IrTeBr (C2/m)

IrTeBr was derived from RhTeBr (C2/m; itself a constructed crystal) by replacing Rh by Ir.

How was it computed?
VASP relaxed the cell in r2SCAN+D3(BJ), with PBE PAW potentials (Br, Te, Ir), a 450 eV cutoff, Gaussian smearing of 0.1 eV. That geometry also served for the hybrid HSE06+D3(BJ) (VASP). A copy was also relaxed with rev-vdW-DF2 (VASP).

Computing times, on virtual CPUs of a shared Intel Xeon server
Method | k-points | One run
r2SCAN+D3(BJ) (VASP) | 10×7×10 | not given
r2SCAN+D3(BJ) (GPAW) | 10×7×10 | 9.1 min on 8 CPUs
rev-vdW-DF2 (VASP) | 10×7×10 | not given
TPSS (VASP) | 10×7×10 | not given
rMS-RPBEl (VASP) | 10×7×10 | not given
DSH (VASP) | 6×4×6 | not given
HSE06+D3(BJ) (VASP) | 6×4×6 | not given
RPA@r2SCAN (VASP) | n/a | not given
One run is the wall time to compute the 6-atom cell from scratch, at fixed geometry with those k-points, plus any analysis of its bands, orbitals and charges, which differs between methods. One run of DSH (VASP) leaves out the run for its permittivity. The RPA's time for a cell covers about twenty starts of its program, on the primitive cell and several k-meshes, which count as one run.

Spin-orbit coupling is left out of the properties listed below, though the crystal holds Ir and Te. The formation energy's elemental references include the Br2 molecule.

Where are the atoms?
The crystal is monoclinic (C2/m). Its primitive cell in POSCAR format:
IrTeBr
1.0
0 3.7958 0
-2.9251 0 6.1885
6.6543 -1.8979 -0.396
Br Ir Te
2 2 2
Direct
0.1304 0.4648 0.2608
0.8696 0.5352 0.7392
0.2476 0.2433 0.4952
0.7524 0.7567 0.5048
0.3638 0.0302 0.7277
0.6362 0.9698 0.2723

What does the calculation predict?
Property | r2SCAN+D3(BJ) | HSE06+D3(BJ) | rev-vdW-DF2
Band gap (eV) | 0.86 | 1.50 | 0.53
Formation energy (eV/atom) | −0.411 | n/a | −0.309
Volume per atom (Å³) | 25.32 | n/a | 25.16
Harmonic-mean electron mass (m_e) | 0.465 | n/a | n/a
Harmonic-mean hole mass (m_e) | 0.89 | n/a | 0.71

In r2SCAN+D3(BJ) the gap is nearly direct; the valence edge is mainly Ir d and Te p; the conduction edge is mainly Ir d.

What is known of its stability?
At 0 K, the machine-learned potential PET-OMat-S+D3(BJ) finds no imaginary vibration in a supercell of 48 atoms. The RPA's numerical error is about 5 meV per atom in a crystal with a clear gap and 15 in one without, or at times three times that, so it doesn't resolve smaller differences. In RPA@r2SCAN (VASP), at the r2SCAN+D3(BJ) geometry, this crystal's formation energy from the elements is −0.344 eV/atom.